Relaxed structures: YMn2PN

Films of YMn2PN with (100) faces were cut to different thicknesses. Each has the bulk's composition, and bare surfaces. Indices refer to the conventional cell of the ordered crystal (Cmcm). The in-plane lattice was held at the bulk's, and all atoms relaxed.

YMn2PN (Cmcm), spin-polarized, relaxed in r2SCAN+rVV10:
{"group": "Cmcm", "cell": {"a": 3.495, "b": 11.031, "c": 6.888}, "sites": [["Mn", "8f", 0, 0.1705, 0.5536], ["N", "4a", 0, 0, 0], ["P", "4c", 0, 0.262, 0.25], ["Y", "4c", 0, 0.4678, 0.75]]}

The (100) surface of YMn2PN (Cmcm), 3.6 Å film, spin-polarized, relaxed in r2SCAN:
20
Lattice="6.9045 0 0 0 11.0791 0 0 0 14.7856" pbc="T T F"
Mn 0.344 3.646 6.1
Mn 3.109 3.646 6.1
Mn 3.796 7.433 6.1
Mn 6.561 7.433 6.1
P 5.178 2.362 6.516
P 1.726 8.717 6.516
N 0 5.54 6.597
N 3.452 5.54 6.597
Y 1.726 0.485 6.943
Y 5.178 10.594 6.943
Y 5.178 5.055 7.843
Y 1.726 6.024 7.843
N 0 0 8.188
N 3.452 0 8.188
P 1.726 3.178 8.27
P 5.178 7.902 8.27
Mn 3.796 1.894 8.686
Mn 6.561 1.894 8.686
Mn 0.344 9.186 8.686
Mn 3.109 9.186 8.686

The (100) surface of YMn2PN (Cmcm), 3.6 Å film, spin-polarized, relaxed in PBEsol:
20
Lattice="6.6665 0 0 0 10.3048 0 0 0 14.7856" pbc="T T F"
P 5 2.327 6.369
P 1.667 7.978 6.369
Mn 0.377 3.418 6.605
Mn 2.956 3.418 6.605
Mn 3.71 6.887 6.605
Mn 6.29 6.887 6.605
Y 1.667 0.54 6.652
N 0 5.152 6.672
N 3.333 5.152 6.672
Y 5 9.765 6.652
N 0 0 8.113
N 3.333 0 8.113
Y 5 4.613 8.133
Y 1.667 5.692 8.133
Mn 3.71 1.735 8.181
Mn 6.29 1.735 8.181
Mn 0.377 8.57 8.181
Mn 2.956 8.57 8.181
P 1.667 2.826 8.417
P 5 7.479 8.417

The (100) surface of YMn2PN (Cmcm), 3.6 Å film, spin-polarized, relaxed in r2SCAN+rVV10:
20
Lattice="6.8877 0 0 0 11.0343 0 0 0 14.7856" pbc="T T F"
Mn 0.342 3.631 6.1
Mn 3.101 3.631 6.1
Mn 3.786 7.403 6.1
Mn 6.545 7.403 6.1
P 5.166 2.35 6.514
P 1.722 8.684 6.514
N 0 5.517 6.604
N 3.444 5.517 6.604
Y 1.722 0.49 6.93
Y 5.166 10.544 6.93
Y 5.166 5.027 7.856
Y 1.722 6.007 7.856
N 0 0 8.181
N 3.444 0 8.181
P 1.722 3.167 8.272
P 5.166 7.867 8.272
Mn 3.786 1.886 8.686
Mn 6.545 1.886 8.686
Mn 0.342 9.148 8.686
Mn 3.101 9.148 8.686

The (100) surface of YMn2PN (Cmcm), 5.4 Å film, spin-polarized, relaxed in r2SCAN:
30
Lattice="6.9045 0 0 0 11.0791 0 0 0 16.5711" pbc="T T F"
P 5.178 2.473 6.445
P 1.726 8.606 6.445
Mn 0.309 3.731 6.463
Mn 3.143 3.731 6.463
Mn 3.761 7.348 6.463
Mn 6.595 7.348 6.463
Y 1.726 0.411 6.719
N 0 5.54 6.697
N 3.452 5.54 6.697
Y 5.178 10.668 6.719
N 0 0 8.286
N 3.452 0 8.286
Mn 3.825 1.922 8.286
Mn 6.532 1.922 8.286
P 1.726 2.893 8.286
Y 5.178 5.127 8.286
Y 1.726 5.952 8.286
P 5.178 8.186 8.286
Mn 0.372 9.157 8.286
Mn 3.08 9.157 8.286
Y 1.726 0.411 9.852
N 0 5.54 9.874
N 3.452 5.54 9.874
Y 5.178 10.668 9.852
P 5.178 2.473 10.127
Mn 0.309 3.731 10.108
Mn 3.143 3.731 10.108
Mn 3.761 7.348 10.108
Mn 6.595 7.348 10.108
P 1.726 8.606 10.127

The (100) surface of YMn2PN (Cmcm), 5.4 Å film, spin-polarized, relaxed in PBEsol:
30
Lattice="6.6665 0 0 0 10.3048 0 0 0 16.5711" pbc="T T F"
P 5 2.279 6.442
P 1.667 8.026 6.442
Y 1.667 0.519 6.624
Mn 0.37 3.445 6.569
Mn 2.963 3.445 6.569
N 0 5.152 6.579
N 3.333 5.152 6.579
Mn 3.703 6.86 6.569
Mn 6.296 6.86 6.569
Y 5 9.785 6.624
N 0 0 8.286
N 3.333 0 8.286
Mn 3.701 1.749 8.286
Mn 6.299 1.749 8.286
P 1.667 2.731 8.286
Y 5 4.665 8.286
Y 1.667 5.64 8.286
P 5 7.573 8.286
Mn 0.368 8.556 8.286
Mn 2.965 8.556 8.286
Y 1.667 0.519 9.947
Y 5 9.785 9.947
Mn 0.37 3.445 10.002
Mn 2.963 3.445 10.002
N 0 5.152 9.992
N 3.333 5.152 9.992
Mn 3.703 6.86 10.002
Mn 6.296 6.86 10.002
P 5 2.279 10.129
P 1.667 8.026 10.129

The (100) surface of YMn2PN (Cmcm), 5.4 Å film, spin-polarized, relaxed in r2SCAN+rVV10:
30
Lattice="6.8877 0 0 0 11.0343 0 0 0 16.5711" pbc="T T F"
P 5.166 2.465 6.447
P 1.722 8.569 6.447
Mn 0.312 3.713 6.464
Mn 3.132 3.713 6.464
Mn 3.756 7.321 6.464
Mn 6.576 7.321 6.464
Y 1.722 0.416 6.716
N 0 5.517 6.695
N 3.444 5.517 6.695
Y 5.166 10.618 6.716
N 0 0 8.286
N 3.444 0 8.286
Mn 3.815 1.916 8.286
Mn 6.516 1.916 8.286
P 1.722 2.89 8.286
Y 5.166 5.098 8.286
Y 1.722 5.936 8.286
P 5.166 8.145 8.286
Mn 0.371 9.118 8.286
Mn 3.073 9.118 8.286
Y 1.722 0.416 9.855
N 0 5.517 9.876
N 3.444 5.517 9.876
Y 5.166 10.618 9.855
P 5.166 2.465 10.124
Mn 0.312 3.713 10.107
Mn 3.132 3.713 10.107
Mn 3.756 7.321 10.107
Mn 6.576 7.321 10.107
P 1.722 8.569 10.124

The (100) surface of YMn2PN (Cmcm), 7.1 Å film, spin-polarized, relaxed in r2SCAN:
40
Lattice="6.9045 0 0 0 11.0791 0 0 0 18.3565" pbc="T T F"
P 5.178 2.494 6.44
Mn 0.341 3.72 6.419
Mn 3.111 3.72 6.419
Mn 3.793 7.359 6.419
Mn 6.563 7.359 6.419
P 1.726 8.585 6.44
N 0 5.54 6.748
N 3.452 5.54 6.748
Y 1.726 0.371 6.779
Y 5.178 10.708 6.779
N 0 0 8.233
N 3.452 0 8.233
P 1.726 2.894 8.223
Y 5.178 5.104 8.182
Y 1.726 5.975 8.182
P 5.178 8.185 8.223
Mn 3.853 1.908 8.31
Mn 6.504 1.908 8.31
Mn 0.401 9.171 8.31
Mn 3.051 9.171 8.31
Mn 0.401 3.632 10.047
Mn 3.051 3.632 10.047
Mn 3.853 7.448 10.047
Mn 6.504 7.448 10.047
P 5.178 2.645 10.133
N 0 5.54 10.124
N 3.452 5.54 10.124
P 1.726 8.434 10.133
Y 1.726 0.435 10.175
Y 5.178 10.644 10.175
N 0 0 11.608
N 3.452 0 11.608
Y 5.178 5.169 11.578
Y 1.726 5.91 11.578
Mn 3.793 1.82 11.937
Mn 6.563 1.82 11.937
P 1.726 3.046 11.917
P 5.178 8.033 11.917
Mn 0.341 9.259 11.937
Mn 3.111 9.259 11.937

The (100) surface of YMn2PN (Cmcm), 7.1 Å film, spin-polarized, relaxed in PBEsol:
40
Lattice="6.6665 0 0 0 10.3048 0 0 0 18.3565" pbc="T T F"
P 5 2.271 6.412
P 1.667 8.033 6.412
Y 1.667 0.53 6.631
Mn 0.39 3.436 6.567
Mn 2.943 3.436 6.567
N 0 5.152 6.603
N 3.333 5.152 6.603
Mn 3.723 6.868 6.567
Mn 6.277 6.868 6.567
Y 5 9.775 6.631
Mn 3.697 1.743 8.245
Mn 6.303 1.743 8.245
Mn 0.364 8.562 8.245
Mn 2.969 8.562 8.245
N 0 0 8.253
N 3.333 0 8.253
Y 5 4.677 8.257
Y 1.667 5.628 8.257
P 1.667 2.749 8.357
P 5 7.556 8.357
P 5 2.403 9.999
P 1.667 7.901 9.999
Y 1.667 0.476 10.099
Mn 0.364 3.409 10.111
Mn 2.969 3.409 10.111
N 0 5.152 10.103
N 3.333 5.152 10.103
Mn 3.697 6.895 10.111
Mn 6.303 6.895 10.111
Y 5 9.829 10.099
Y 5 4.623 11.725
Y 1.667 5.682 11.725
N 0 0 11.753
N 3.333 0 11.753
Mn 3.723 1.716 11.789
Mn 6.277 1.716 11.789
Mn 0.39 8.589 11.789
Mn 2.943 8.589 11.789
P 1.667 2.881 11.944
P 5 7.424 11.944

The (100) surface of YMn2PN (Cmcm), 7.1 Å film, spin-polarized, relaxed in r2SCAN+rVV10:
40
Lattice="6.8877 0 0 0 11.0343 0 0 0 18.3565" pbc="T T F"
P 5.166 2.485 6.448
Mn 0.342 3.703 6.428
Mn 3.102 3.703 6.428
Mn 3.786 7.331 6.428
Mn 6.546 7.331 6.428
P 1.722 8.55 6.448
Y 1.722 0.379 6.773
N 0 5.517 6.75
N 3.444 5.517 6.75
Y 5.166 10.655 6.773
N 0 0 8.234
N 3.444 0 8.234
P 1.722 2.886 8.228
Y 5.166 5.082 8.195
Y 1.722 5.953 8.195
P 5.166 8.148 8.228
Mn 3.843 1.902 8.312
Mn 6.488 1.902 8.312
Mn 0.399 9.133 8.312
Mn 3.044 9.133 8.312
Mn 0.399 3.616 10.045
Mn 3.044 3.616 10.045
Mn 3.843 7.419 10.045
Mn 6.488 7.419 10.045
P 5.166 2.631 10.128
N 0 5.517 10.123
N 3.444 5.517 10.123
P 1.722 8.404 10.128
Y 1.722 0.435 10.162
Y 5.166 10.599 10.162
N 0 0 11.606
N 3.444 0 11.606
Y 5.166 5.138 11.584
Y 1.722 5.896 11.584
Mn 3.786 1.814 11.929
Mn 6.546 1.814 11.929
P 1.722 3.032 11.909
P 5.166 8.002 11.909
Mn 0.342 9.221 11.929
Mn 3.102 9.221 11.929
